Relaxed point defects in Sc2Mo3O12 (Pbcn)

Each is one defect in a periodic cell, named by the atoms that it adds and removes. Nearby atoms may have rearranged, and its site needn't be the most stable one. Unless it was free, the lattice is the bulk crystal's, which may come from another functional.

One interstitial Cl atom (ClMo12O48Sc8, charge -1), loosely relaxed in r2SCAN:
69
Lattice="0 9.5919 0 0 0 9.6859 13.2955 0 0" pbc="T T T"
O 10.182 3.178 0.051
O 9.788 7.794 0.217
Sc 1.61 2.419 0.334
Sc 5.066 7.173 0.323
O 7.062 7.752 0.53
O 8.822 0.692 0.616
O 12.955 3.109 0.767
O 11.504 5.573 0.9
Mo 11.397 3.835 1.135
Mo 8.493 8.608 1.127
O 12.507 8.356 1.206
O 7.537 3.484 1.269
O 5.468 5.475 1.518
O 1.205 0.793 1.598
O 2.29 3.481 2.011
O 4.299 8.097 2.018
Cl 6.532 0.506 2.295
Mo 6.619 4.476 2.397
Mo 13.289 9.385 2.394
O 10.998 3.518 2.823
O 8.877 8.208 2.812
O 12.083 0.832 3.146
O 7.738 5.527 3.265
O 5.732 3.474 3.541
O 0.777 8.401 3.622
Mo 1.887 3.839 3.69
Mo 4.719 8.609 3.663
O 1.755 5.582 3.882
O 4.353 0.705 4.11
O 0.335 3.103 4.073
O 6.206 7.868 4.271
Sc 11.669 2.416 4.476
Sc 8.167 7.191 4.482
O 3.48 7.786 4.645
O 9.757 1.744 4.848
O 3.109 3.218 4.789
O 10.101 6.49 4.934
Sc 4.985 2.351 5.14
Sc 1.593 7.232 5.148
O 6.932 1.613 5.492
O 12.893 6.534 5.554
O 11.423 4.064 5.731
O 8.562 8.848 5.714
Mo 8.531 1.007 5.888
O 12.463 1.252 6.033
Mo 11.346 5.813 5.969
O 7.477 6.064 6.103
O 5.521 3.96 6.412
O 1.178 8.823 6.489
O 2.236 6.098 6.787
O 4.357 1.341 6.893
Mo 13.279 0.276 7.251
Mo 6.632 5.036 7.252
O 8.896 1.423 7.553
O 10.996 6.157 7.664
O 7.835 4.084 8.114
O 12.078 8.868 8.061
O 0.796 1.308 8.424
O 5.7 6.02 8.373
Mo 1.891 5.816 8.493
Mo 4.755 1.033 8.575
O 1.847 4.078 8.785
O 4.792 8.886 8.837
O 6.326 1.748 8.896
O 0.33 6.52 8.882
Sc 8.282 2.4 9.325
Sc 11.66 7.236 9.338
O 3.121 6.551 9.504
O 3.516 1.773 9.596

One interstitial Cl atom (ClMo12O48Sc8, charge +1), loosely relaxed in r2SCAN:
69
Lattice="0 9.5919 0 0 0 9.6859 13.2955 0 0" pbc="T T T"
O 3.621 1.902 0.089
O 10.091 3.196 0.144
O 9.787 7.914 0.078
Sc 1.466 2.514 0.334
Sc 5.097 7.115 0.317
O 12.878 3.208 0.673
O 6.972 7.961 0.705
O 8.524 0.775 0.878
O 11.38 5.638 0.948
Mo 8.557 8.623 1.113
O 7.416 3.46 1.183
Mo 11.335 3.901 1.173
O 12.453 8.4 1.27
O 1.146 0.873 1.599
O 5.482 5.511 1.579
Cl 4.268 1.472 1.71
O 2.16 3.622 1.96
O 4.348 8.042 2.082
Mo 6.694 4.519 2.383
Mo 0.009 9.403 2.434
O 8.903 8.285 2.806
O 11.041 3.529 2.865
O 7.911 5.578 3.083
O 12.139 0.81 3.295
O 0.893 8.381 3.564
O 4.839 0.784 3.721
O 5.934 3.57 3.661
Mo 1.92 3.855 3.69
Mo 4.753 8.554 3.697
O 1.975 5.583 4.006
O 0.359 3.194 4.141
O 6.305 7.887 4.131
Sc 11.702 2.439 4.548
Sc 8.286 7.156 4.453
O 3.194 3.03 4.602
O 3.544 7.988 4.825
O 10.158 6.504 4.948
O 9.777 1.734 4.951
Sc 5.089 2.42 5.133
Sc 1.593 7.255 5.169
O 6.959 1.589 5.616
O 12.955 6.527 5.552
O 8.571 8.816 5.696
O 11.435 4.084 5.792
Mo 8.572 0.959 5.974
Mo 11.403 5.83 5.998
O 7.44 5.974 5.971
O 12.497 1.355 6.145
O 1.197 8.89 6.417
O 5.414 3.973 6.481
O 2.247 6.19 6.849
O 4.292 1.317 6.865
Mo 6.643 5.016 7.206
Mo 0.065 0.326 7.278
O 8.955 1.273 7.667
O 11.063 6.199 7.685
O 7.831 3.985 7.992
O 12.198 8.905 8.123
O 0.998 1.3 8.425
O 5.876 6.067 8.396
Mo 4.74 1.002 8.513
Mo 1.923 5.82 8.533
O 1.915 4.066 8.733
O 6.336 1.595 8.782
O 4.703 8.885 8.814
O 0.367 6.49 8.999
Sc 8.299 2.401 9.298
Sc 11.724 7.27 9.361
O 3.187 6.528 9.536

One interstitial Cl atom (ClMo12O48Sc8, charge +3), loosely relaxed in r2SCAN:
69
Lattice="0 9.5919 0 0 0 9.6859 13.2955 0 0" pbc="T T T"
O 9.801 8.111 0.089
O 10.093 2.964 0.209
Sc 1.568 2.402 0.312
Sc 5.033 7.116 0.314
O 12.909 3.135 0.718
O 7.06 7.734 0.74
O 11.298 5.528 0.84
O 8.121 0.807 1.138
O 7.407 3.579 1.188
Mo 11.339 3.79 1.154
O 12.492 8.345 1.222
Mo 8.521 8.562 1.172
O 1.207 0.79 1.623
O 5.416 5.589 1.679
O 2.242 3.494 1.969
O 4.335 8.166 2.029
Cl 6.647 0.886 2.429
Mo 6.649 4.58 2.422
Mo 0.014 9.352 2.415
O 8.959 8.158 2.804
O 11.055 3.5 2.868
O 12.123 0.794 3.21
O 7.892 5.575 3.171
O 0.821 8.335 3.606
O 5.188 0.81 3.7
O 5.881 3.587 3.654
Mo 1.96 3.785 3.686
Mo 4.78 8.56 3.659
O 2.002 5.526 3.993
O 0.386 3.135 4.113
O 6.233 7.718 4.086
Sc 11.73 2.402 4.519
Sc 8.269 7.118 4.527
O 3.197 2.953 4.632
O 3.499 8.119 4.746
O 10.168 6.492 4.963
O 9.859 1.71 5.103
Sc 5.112 2.446 5.2
Sc 1.614 7.204 5.166
O 7.058 1.747 5.644
O 12.974 6.496 5.584
O 8.466 8.847 5.671
O 11.477 4.052 5.766
O 12.524 1.233 6.048
Mo 11.411 5.798 5.997
Mo 8.577 0.969 6.06
O 7.44 6.007 6.055
O 5.416 3.991 6.514
O 1.212 8.79 6.49
O 4.434 1.168 6.718
O 2.279 6.142 6.839
Mo 13.292 0.218 7.26
Mo 6.648 5.011 7.262
O 11.032 6.138 7.685
O 8.866 1.181 7.797
O 7.875 3.99 8.015
O 12.075 8.79 8.026
Mo 4.718 0.961 8.454
O 0.771 1.224 8.476
Mo 1.892 5.798 8.523
O 5.857 6.015 8.463
O 1.829 4.051 8.754
O 4.82 8.839 8.847
O 6.242 1.73 8.872
O 0.332 6.497 8.939
Sc 8.182 2.444 9.326
O 3.439 1.707 9.41
Sc 11.691 7.207 9.356
O 3.134 6.483 9.565

One interstitial Cl atom (ClMo12O48Sc8, atomic moments summing to 0.8 μB), relaxed in r2SCAN:
69
Lattice="0 9.5919 0 0 0 9.6859 13.2955 0 0" pbc="T T T"
O 10.151 3.095 0.094
O 9.796 7.859 0.125
Sc 1.589 2.392 0.324
Sc 5.032 7.175 0.305
O 7.03 7.787 0.656
O 8.565 0.723 0.775
O 12.94 3.107 0.754
O 11.436 5.55 0.876
Mo 11.376 3.811 1.138
Mo 8.537 8.557 1.121
O 7.492 3.549 1.228
O 12.492 8.335 1.204
O 1.197 0.774 1.607
O 5.436 5.532 1.551
O 2.275 3.473 1.989
O 4.317 8.149 2.018
Cl 6.562 0.803 2.35
Mo 6.622 4.543 2.392
Mo 13.283 9.359 2.396
O 11.007 3.507 2.833
O 8.91 8.219 2.807
O 12.078 0.805 3.153
O 7.779 5.588 3.207
O 5.78 3.553 3.58
O 0.778 8.368 3.616
Mo 1.898 3.819 3.674
Mo 4.694 8.557 3.686
O 1.812 5.564 3.898
O 4.61 0.738 3.971
O 0.342 3.105 4.071
O 6.226 7.852 4.172
Sc 11.685 2.395 4.48
Sc 8.215 7.188 4.492
O 3.132 3.149 4.737
O 3.464 7.849 4.711
O 9.768 1.737 4.905
O 10.106 6.465 4.936
Sc 5.026 2.42 5.165
Sc 1.539 7.199 5.163
O 6.963 1.671 5.559
O 12.896 6.494 5.582
O 11.416 4.035 5.748
O 8.528 8.854 5.709
Mo 8.544 1.009 5.944
O 12.471 1.235 6.031
Mo 11.341 5.778 5.985
O 7.458 6.07 6.074
O 5.475 4.004 6.444
O 1.178 8.799 6.484
O 4.345 1.311 6.821
O 2.251 6.078 6.787
Mo 13.277 0.25 7.247
Mo 6.634 5.058 7.246
O 8.911 1.368 7.628
O 10.977 6.121 7.673
O 12.076 8.829 8.043
O 7.845 4.084 8.075
O 0.788 1.273 8.43
O 5.76 6.058 8.394
Mo 4.735 1.023 8.514
Mo 1.899 5.784 8.488
O 1.861 4.049 8.771
O 4.807 8.879 8.808
O 6.292 1.759 8.858
O 0.332 6.48 8.875
Sc 8.241 2.444 9.306
Sc 11.705 7.203 9.323
O 3.495 1.739 9.541
O 3.124 6.527 9.509

One interstitial Cl atom (ClMo12O48Sc8, charge +2, atomic moments summing to 0.8 μB), loosely relaxed in r2SCAN:
69
Lattice="0 9.5919 0 0 0 9.6859 13.2955 0 0" pbc="T T T"
O 9.797 7.91 0.085
O 3.623 1.847 0.171
O 10.083 3.209 0.152
Sc 1.444 2.537 0.332
Sc 5.114 7.108 0.3
O 12.866 3.201 0.688
O 6.975 7.96 0.706
O 8.525 0.774 0.869
O 11.385 5.642 0.959
Mo 8.562 8.623 1.112
O 7.386 3.457 1.173
Mo 11.325 3.905 1.185
O 12.483 8.409 1.259
O 1.193 0.864 1.59
O 5.465 5.519 1.58
Cl 4.258 1.46 1.773
O 2.168 3.604 1.968
O 4.356 8.076 2.057
Mo 6.679 4.52 2.377
Mo 0.034 9.405 2.433
O 8.901 8.288 2.806
O 11.027 3.53 2.875
O 7.895 5.572 3.084
O 12.169 0.815 3.289
O 5.895 3.558 3.636
O 0.915 8.383 3.561
O 4.824 0.801 3.698
Mo 1.91 3.852 3.697
Mo 4.757 8.553 3.687
O 1.969 5.581 4.006
O 0.348 3.194 4.139
O 6.304 7.899 4.128
Sc 8.298 7.15 4.447
Sc 11.691 2.438 4.547
O 3.178 3.024 4.615
O 3.545 7.983 4.801
O 9.769 1.731 4.946
O 10.171 6.51 4.938
Sc 5.075 2.445 5.157
Sc 1.598 7.244 5.176
O 12.963 6.522 5.539
O 6.937 1.583 5.593
O 8.554 8.816 5.689
O 11.436 4.082 5.789
Mo 8.556 0.96 5.962
Mo 11.41 5.83 5.987
O 7.456 5.973 5.964
O 12.492 1.35 6.149
O 1.189 8.885 6.414
O 5.42 3.979 6.484
O 4.274 1.318 6.867
O 2.259 6.197 6.855
Mo 6.658 5.022 7.202
Mo 0.064 0.325 7.279
O 8.926 1.277 7.654
O 11.077 6.209 7.676
O 7.836 3.989 7.996
O 12.202 8.907 8.137
O 1.007 1.292 8.435
O 5.886 6.076 8.386
Mo 4.735 0.996 8.508
Mo 1.934 5.821 8.539
O 1.948 4.061 8.742
O 6.319 1.605 8.783
O 4.714 8.884 8.799
O 0.376 6.481 9.002
Sc 8.304 2.403 9.297
Sc 11.724 7.259 9.366
O 3.191 6.537 9.542

One interstitial Li atom (LiMo12O48Sc8, charge +1), relaxed in r2SCAN:
69
Lattice="0 9.5919 0 0 0 9.6859 13.2955 0 0" pbc="T T T"
O 10.218 3.053 0.138
O 9.816 7.917 0.057
O 3.649 1.717 0.192
Sc 5.067 7.19 0.264
Sc 1.612 2.381 0.362
O 7.008 7.906 0.642
O 13.031 3.174 0.816
O 8.519 0.755 0.903
O 11.415 5.556 0.882
Mo 8.566 8.593 1.089
O 7.478 3.581 1.235
Mo 11.426 3.823 1.173
O 12.476 8.347 1.219
O 5.422 5.553 1.543
O 1.209 0.764 1.636
O 4.404 8.253 1.972
O 2.501 3.249 2.146
Li 4.118 2.087 2.214
Mo 6.522 4.49 2.398
Mo 13.287 9.344 2.418
O 8.884 8.177 2.773
O 11.051 3.516 2.861
O 12.108 0.792 3.214
O 5.518 3.342 3.34
O 7.571 5.47 3.409
O 0.802 8.325 3.598
Mo 4.691 8.65 3.655
O 4.551 0.849 3.795
Mo 1.947 3.782 3.764
O 1.909 5.533 3.873
O 0.354 3.139 4.078
O 6.285 8.09 4.118
Sc 11.704 2.391 4.526
Sc 8.22 7.199 4.49
O 3.497 7.872 4.675
O 3.087 3.132 4.93
O 10.109 6.47 4.896
O 9.781 1.744 4.964
Sc 1.572 7.174 5.148
Sc 5.031 2.408 5.22
O 6.941 1.615 5.508
O 12.92 6.482 5.511
O 8.572 8.853 5.703
O 11.417 4.05 5.753
Mo 11.358 5.799 5.946
Mo 8.539 0.996 5.961
O 12.564 1.29 6.089
O 7.535 6.177 6.169
O 5.59 4.077 6.286
O 1.236 8.798 6.443
O 2.229 6.037 6.792
O 4.322 1.467 6.966
Mo 6.703 5.07 7.239
Mo 0.095 0.266 7.261
O 11.023 6.18 7.631
O 8.862 1.324 7.661
O 7.87 4.029 8.047
O 12.2 8.855 8.073
O 0.976 1.251 8.444
O 5.787 5.998 8.418
Mo 1.931 5.775 8.509
Mo 4.753 1.054 8.625
O 4.804 8.903 8.767
O 1.997 4.048 8.876
O 0.35 6.417 8.917
O 6.333 1.706 8.966
Sc 11.723 7.213 9.318
Sc 8.315 2.428 9.354
O 3.147 6.603 9.477

One interstitial Li atom (LiMo12O48Sc8, charge -1, atomic moments summing to 1.8 μB), loosely relaxed in r2SCAN:
69
Lattice="0 9.5919 0 0 0 9.6859 13.2955 0 0" pbc="T T T"
O 9.805 8.082 0.119
O 10.072 2.99 0.231
Sc 1.558 2.421 0.308
Sc 5.04 7.099 0.312
O 12.902 3.139 0.73
O 7.015 7.744 0.725
O 11.304 5.556 0.853
O 8.118 0.769 1.132
Mo 11.331 3.811 1.169
O 12.505 8.393 1.193
Mo 8.488 8.59 1.188
O 7.349 3.373 1.272
O 1.216 0.833 1.671
O 5.398 5.532 1.661
O 2.263 3.553 1.94
O 4.401 8.18 2.004
Li 6.654 1.684 2.346
Mo 6.647 4.552 2.427
Mo 0.01 9.377 2.414
O 11.053 3.528 2.894
O 8.857 8.22 2.872
O 12.108 0.804 3.214
O 7.912 5.537 3.173
O 5.229 0.774 3.646
O 5.92 3.412 3.596
O 0.799 8.333 3.594
Mo 1.982 3.817 3.661
Mo 4.807 8.603 3.657
O 2.031 5.552 3.993
O 0.401 3.171 4.09
O 6.256 7.73 4.135
Sc 11.755 2.422 4.519
Sc 8.251 7.099 4.526
O 3.217 2.966 4.598
O 3.469 8.149 4.721
O 10.17 6.448 4.941
O 9.88 1.694 5.071
Sc 5.103 2.314 5.16
Sc 1.635 7.245 5.171
O 7.085 1.647 5.614
O 12.976 6.505 5.569
O 8.56 8.792 5.723
O 11.495 4.044 5.798
O 12.549 1.265 6.047
Mo 11.42 5.795 5.998
Mo 8.627 0.928 6.053
O 7.476 5.981 6.089
O 5.459 3.926 6.421
O 1.218 8.809 6.506
O 4.416 1.158 6.726
O 2.266 6.156 6.839
Mo 13.29 0.233 7.264
Mo 6.641 4.948 7.255
O 11.016 6.15 7.677
O 8.912 1.166 7.787
O 12.059 8.797 7.991
O 7.846 3.922 8.054
Mo 4.689 0.932 8.474
O 0.753 1.221 8.506
Mo 1.875 5.805 8.526
O 5.793 5.932 8.45
O 1.815 4.049 8.737
O 4.781 8.795 8.828
O 6.227 1.671 8.926
O 0.311 6.504 8.949
Sc 8.195 2.341 9.357
Sc 11.659 7.235 9.354
O 3.421 1.683 9.461
O 3.108 6.493 9.58

One interstitial Li atom (LiMo12O48Sc8, atomic moments summing to 0.9 μB), loosely relaxed in r2SCAN:
69
Lattice="0 9.5919 0 0 0 9.6859 13.2955 0 0" pbc="T T T"
O 9.816 7.911 0.045
O 10.223 3.033 0.131
O 3.649 1.713 0.243
Sc 5.059 7.201 0.251
Sc 1.641 2.376 0.353
O 7.009 7.894 0.627
O 13.042 3.172 0.799
O 8.512 0.752 0.901
O 11.402 5.548 0.874
Mo 8.561 8.587 1.083
O 7.508 3.601 1.244
Mo 11.431 3.809 1.161
O 12.462 8.325 1.234
O 5.436 5.562 1.538
O 1.188 0.75 1.615
O 4.404 8.234 1.989
Li 4.124 2.109 2.217
O 2.488 3.247 2.15
Mo 6.527 4.493 2.402
Mo 13.279 9.336 2.417
O 8.865 8.174 2.776
O 11.066 3.508 2.857
O 12.099 0.787 3.212
O 5.526 3.329 3.33
O 7.56 5.477 3.439
O 0.808 8.331 3.6
Mo 4.685 8.654 3.665
O 4.533 0.853 3.783
Mo 1.944 3.793 3.767
O 1.889 5.548 3.871
O 0.354 3.133 4.098
O 6.28 8.102 4.139
Sc 11.714 2.393 4.521
Sc 8.21 7.199 4.491
O 3.492 7.872 4.687
O 3.107 3.163 4.92
O 10.108 6.455 4.885
O 9.795 1.756 4.963
Sc 5.03 2.393 5.227
Sc 1.574 7.175 5.155
O 6.963 1.615 5.47
O 12.914 6.489 5.513
O 8.601 8.853 5.694
O 11.422 4.048 5.761
Mo 11.354 5.797 5.945
Mo 8.549 0.997 5.953
O 12.549 1.279 6.09
O 7.539 6.207 6.187
O 5.616 4.085 6.258
O 1.239 8.802 6.438
O 2.224 6.043 6.791
O 4.377 1.444 6.934
Mo 6.705 5.076 7.238
Mo 0.094 0.264 7.261
O 11.007 6.18 7.627
O 8.856 1.331 7.654
O 7.881 4.049 8.049
O 12.212 8.841 8.083
O 0.972 1.26 8.436
O 5.759 5.985 8.409
Mo 1.923 5.771 8.512
Mo 4.755 1.063 8.637
O 4.798 8.893 8.789
O 2.01 4.038 8.865
O 0.333 6.397 8.924
O 6.332 1.763 8.989
Sc 11.711 7.202 9.324
Sc 8.288 2.426 9.36
O 3.125 6.603 9.489

One interstitial B atom (BMo12O48Sc8, charge +3), loosely relaxed in r2SCAN:
69
Lattice="0 9.5919 0 0 0 9.6859 13.2955 0 0" pbc="T T T"
O 3.479 1.135 0.245
O 10.135 3.202 0.162
Sc 5.214 7.16 0.203
O 9.828 7.891 0.182
Sc 1.555 2.513 0.278
O 12.96 2.987 0.73
O 6.961 8.082 0.788
O 8.603 0.832 0.883
O 11.58 5.535 0.952
O 7.303 3.691 1.066
B 3.1 0.247 1.243
Mo 11.433 3.799 1.183
O 12.614 8.402 1.182
Mo 8.59 8.689 1.154
O 1.79 0.464 1.633
O 5.358 5.768 1.692
O 3.957 8.902 1.762
O 2.249 3.291 2.058
Mo 6.575 4.639 2.353
Mo 0.193 9.269 2.391
O 11.095 3.428 2.86
O 8.909 8.38 2.853
O 12.471 0.869 3.117
O 7.806 5.615 3.131
O 5.8 3.576 3.533
O 0.726 8.17 3.599
Mo 4.618 8.682 3.597
Mo 1.945 3.771 3.743
O 6.146 7.91 3.779
O 1.976 5.525 3.915
O 4.755 0.712 4.155
O 0.372 3.186 4.23
Sc 8.249 7.218 4.446
Sc 11.732 2.386 4.585
O 3.458 7.868 4.581
O 3.17 3.053 4.78
O 9.875 1.58 4.992
O 10.114 6.55 4.984
Sc 5.121 2.549 5.195
Sc 1.551 7.068 5.231
O 7.032 1.811 5.573
O 12.931 6.395 5.602
O 8.311 8.858 5.704
O 11.309 4.033 5.75
Mo 8.54 0.991 5.987
Mo 11.328 5.774 6.001
O 7.416 6.079 5.978
O 12.58 1.233 6.109
O 1.254 8.759 6.446
O 5.439 4.091 6.497
O 2.335 6.067 6.851
O 4.347 1.465 6.973
Mo 6.731 5.045 7.21
Mo 0.104 0.212 7.28
O 8.86 1.269 7.698
O 11.007 6.112 7.702
O 7.945 3.972 7.872
O 12.217 8.78 8.08
Mo 4.811 0.911 8.537
O 0.975 1.189 8.493
O 6.022 6.01 8.517
O 5.042 8.794 8.485
Mo 2.025 5.844 8.566
O 2.174 4.098 8.924
O 0.424 6.421 8.944
O 6.274 1.694 8.994
Sc 8.304 2.473 9.323
Sc 11.696 7.165 9.33
O 3.212 6.774 9.492

One interstitial B atom (BMo12O48Sc8, charge +1), loosely relaxed in r2SCAN:
69
Lattice="0 9.5919 0 0 0 9.6859 13.2955 0 0" pbc="T T T"
O 9.786 7.868 0.128
O 10.134 3.089 0.21
Sc 1.702 2.401 0.285
Sc 5.056 7.135 0.339
O 6.991 7.88 0.757
O 8.501 0.732 0.919
O 11.446 5.549 0.87
O 12.497 8.352 1.093
O 7.426 3.513 1.206
Mo 8.55 8.581 1.167
O 12.939 3.021 1.262
Mo 11.267 3.869 1.287
O 5.433 5.546 1.658
O 1.052 1.256 1.945
O 2.475 3.693 1.883
O 4.377 8.262 1.974
B 13.292 2.134 2.418
Mo 6.646 4.522 2.418
Mo 13.291 9.174 2.419
O 12.234 1.257 2.885
O 8.908 8.258 2.86
O 10.819 3.694 2.963
O 7.862 5.543 3.177
O 0.352 3.01 3.581
O 5.86 3.518 3.633
Mo 2.02 3.864 3.559
O 0.782 8.348 3.748
Mo 4.739 8.579 3.667
O 4.799 0.729 3.918
O 1.835 5.541 3.98
O 6.294 7.868 4.074
Sc 8.232 7.135 4.498
Sc 11.597 2.395 4.559
O 3.156 3.081 4.628
O 3.5 7.871 4.706
O 10.165 6.467 4.928
O 9.809 1.615 4.988
Sc 5.082 2.363 5.169
Sc 1.625 7.246 5.259
O 7.004 1.617 5.63
O 11.588 4.059 5.723
O 12.947 6.569 5.658
O 8.502 8.77 5.79
Mo 8.558 0.911 6.037
O 12.612 1.282 5.972
Mo 11.405 5.806 5.984
O 7.442 5.988 6.054
O 5.436 3.959 6.487
O 1.258 8.845 6.6
O 4.361 1.25 6.806
O 2.316 6.091 6.862
Mo 0.001 0.28 7.266
Mo 6.642 4.987 7.26
O 8.937 1.25 7.719
O 10.97 6.086 7.665
O 12.038 8.846 7.933
O 7.846 3.956 8.034
Mo 4.736 0.912 8.49
Mo 1.886 5.802 8.542
O 5.844 5.989 8.466
O 0.687 1.283 8.556
O 4.774 8.769 8.734
O 1.719 4.051 8.79
O 6.296 1.604 8.892
O 0.339 6.555 8.874
Sc 11.664 7.243 9.267
Sc 8.214 2.365 9.354
O 3.493 1.631 9.541
O 3.124 6.457 9.603

One interstitial B atom (BMo12O48Sc8, charge -1), loosely relaxed in r2SCAN:
69
Lattice="0 9.5919 0 0 0 9.6859 13.2955 0 0" pbc="T T T"
O 10.307 2.921 0.03
O 9.819 7.819 0.116
Sc 1.892 2.319 0.326
O 4.015 2.402 0.41
Sc 5.027 7.167 0.385
B 5.309 2.876 0.68
O 13.087 3.023 0.698
O 6.983 7.888 0.705
O 11.503 5.426 0.805
O 8.525 0.7 0.854
Mo 11.509 3.679 1.081
Mo 8.557 8.557 1.114
O 12.549 8.276 1.222
O 7.798 3.562 1.355
O 1.327 0.691 1.554
O 5.277 5.608 1.653
O 2.192 3.436 2.08
O 4.294 8.26 2.051
Mo 6.433 4.365 2.256
Mo 0.089 9.323 2.367
O 11.136 3.373 2.782
O 8.904 8.271 2.811
O 7.609 5.612 3.039
O 12.216 0.776 3.169
O 5.762 3.422 3.571
O 0.883 8.339 3.584
Mo 4.654 8.582 3.74
Mo 1.882 3.811 3.758
O 1.807 5.564 3.91
O 4.581 0.729 4.017
O 6.257 7.989 4.123
O 0.343 3.099 4.22
Sc 8.127 7.028 4.332
Sc 11.692 2.339 4.523
O 3.147 3.158 4.793
O 3.481 7.79 4.793
O 10.071 6.419 4.872
O 9.826 1.638 5.064
Sc 5.029 2.383 5.211
Sc 1.549 7.175 5.176
O 6.952 1.569 5.463
O 12.862 6.51 5.503
O 11.4 4.033 5.73
O 8.506 8.763 5.694
Mo 11.316 5.782 5.931
Mo 8.497 0.892 5.982
O 12.533 1.24 6.105
O 7.473 6.041 6.068
O 5.52 4.007 6.473
O 1.215 8.764 6.494
O 2.232 6.005 6.77
O 4.291 1.498 6.95
Mo 0.063 0.239 7.3
Mo 6.681 5.052 7.281
O 10.976 6.165 7.619
O 8.662 1.225 7.709
O 7.89 4.052 8.086
O 12.174 8.822 8.134
O 0.956 1.229 8.444
O 5.837 6.076 8.447
Mo 1.923 5.725 8.48
Mo 4.572 1.077 8.629
O 1.976 3.989 8.773
O 0.337 6.371 8.872
O 4.631 8.975 9.037
Sc 11.714 7.145 9.332
O 6.124 2.123 9.436
Sc 8.287 2.457 9.428
O 3.132 6.534 9.463

One interstitial B atom (BMo12O48Sc8, atomic moments summing to 0.9 μB), loosely relaxed in r2SCAN:
69
Lattice="0 9.5919 0 0 0 9.6859 13.2955 0 0" pbc="T T T"
O 10.134 3.224 0.096
O 9.773 7.555 0.103
B 7.035 0.252 0.266
Sc 4.99 7.312 0.291
Sc 1.541 2.404 0.359
O 6.798 8.552 0.619
O 8.282 0.684 0.744
O 12.877 2.996 0.847
O 11.608 5.546 1.025
Mo 11.379 3.818 1.218
O 12.492 8.42 1.238
O 7.462 3.48 1.275
Mo 8.78 8.37 1.299
O 5.755 5.784 1.568
O 1.275 0.794 1.702
O 2.216 3.571 1.963
O 4.263 8.237 2.033
Mo 6.736 4.612 2.428
Mo 0.054 9.362 2.455
O 10.935 3.461 2.878
O 9.061 8.264 3.028
O 12.182 0.804 3.266
O 7.99 5.487 3.297
O 5.736 3.714 3.572
O 0.82 8.298 3.627
Mo 1.901 3.84 3.676
Mo 4.727 8.6 3.689
O 4.902 0.758 3.857
O 1.984 5.567 3.997
O 6.266 7.813 4.031
O 0.304 3.223 4.079
Sc 11.704 2.392 4.532
Sc 8.225 7.183 4.567
O 3.101 3 4.652
O 3.493 7.996 4.792
O 9.836 1.597 4.953
Sc 5.047 2.444 5.085
O 10.113 6.588 5.202
Sc 1.614 7.209 5.226
O 7.05 1.893 5.511
O 12.971 6.417 5.599
O 11.336 4.036 5.74
O 8.296 8.897 5.789
Mo 8.518 1.041 5.975
O 12.494 1.309 6.131
Mo 11.405 5.764 6.071
O 7.382 5.986 6.058
O 5.262 4.066 6.468
O 1.129 8.804 6.505
O 4.468 1.25 6.681
O 2.319 6.143 6.891
Mo 6.492 5.057 7.246
Mo 13.238 0.232 7.307
O 8.873 1.401 7.668
O 11.189 5.983 7.801
O 12.003 8.799 8.039
O 7.608 3.969 8.092
Mo 4.532 1.01 8.429
O 5.775 6.162 8.4
O 0.759 1.181 8.542
Mo 1.921 5.785 8.571
O 1.657 4.052 8.76
O 4.492 8.814 8.755
O 0.446 6.638 8.998
O 6.354 1.17 9.189
Sc 8.311 2.524 9.34
Sc 11.762 7.205 9.403
O 3.442 1.871 9.512
O 3.201 6.313 9.651

One interstitial B atom (BMo12O48Sc8, charge +2, atomic moments summing to 0.9 μB), loosely relaxed in r2SCAN:
69
Lattice="0 9.5919 0 0 0 9.6859 13.2955 0 0" pbc="T T T"
Sc 1.721 2.414 0.242
O 10.146 3.1 0.212
O 9.827 7.881 0.173
Sc 5.086 7.135 0.336
O 7.008 7.889 0.763
O 8.518 0.742 0.929
O 11.47 5.531 0.869
O 12.55 8.34 1.129
O 7.43 3.516 1.207
Mo 8.559 8.594 1.185
O 12.946 2.99 1.263
Mo 11.274 3.857 1.291
O 5.435 5.551 1.661
O 2.492 3.676 1.892
O 1.052 1.225 1.95
O 4.377 8.284 1.955
B 13.292 2.124 2.42
Mo 6.646 4.524 2.419
Mo 13.292 9.214 2.42
O 12.236 1.225 2.886
O 8.909 8.28 2.88
O 10.798 3.674 2.95
O 7.861 5.549 3.177
O 0.345 2.985 3.579
O 5.858 3.52 3.633
Mo 2.015 3.855 3.551
O 0.738 8.338 3.711
Mo 4.73 8.592 3.651
O 4.78 0.739 3.909
O 1.814 5.527 3.976
O 6.278 7.878 4.07
Sc 8.203 7.135 4.502
Sc 11.574 2.414 4.6
O 3.145 3.097 4.628
O 3.461 7.879 4.662
O 10.165 6.476 4.918
O 9.814 1.61 4.992
Sc 5.1 2.364 5.17
Sc 1.645 7.225 5.286
O 7.003 1.605 5.635
O 12.942 6.594 5.635
O 11.592 4.075 5.72
O 8.504 8.764 5.8
Mo 8.556 0.904 6.046
O 12.599 1.27 5.97
Mo 11.402 5.826 5.971
O 7.441 5.983 6.054
O 5.435 3.952 6.49
O 1.247 8.845 6.578
O 4.362 1.24 6.799
O 2.318 6.104 6.872
Mo 13.294 0.276 7.264
Mo 6.643 4.981 7.26
O 8.935 1.243 7.725
O 10.97 6.102 7.656
O 12.046 8.843 7.947
O 7.849 3.95 8.031
Mo 4.737 0.902 8.479
O 5.847 5.983 8.468
O 0.693 1.268 8.56
Mo 1.888 5.822 8.557
O 4.776 8.762 8.724
O 1.707 4.07 8.802
O 6.293 1.597 8.888
O 0.347 6.586 8.895
Sc 11.645 7.224 9.241
Sc 8.193 2.365 9.353
O 3.484 1.619 9.532
O 3.125 6.467 9.612
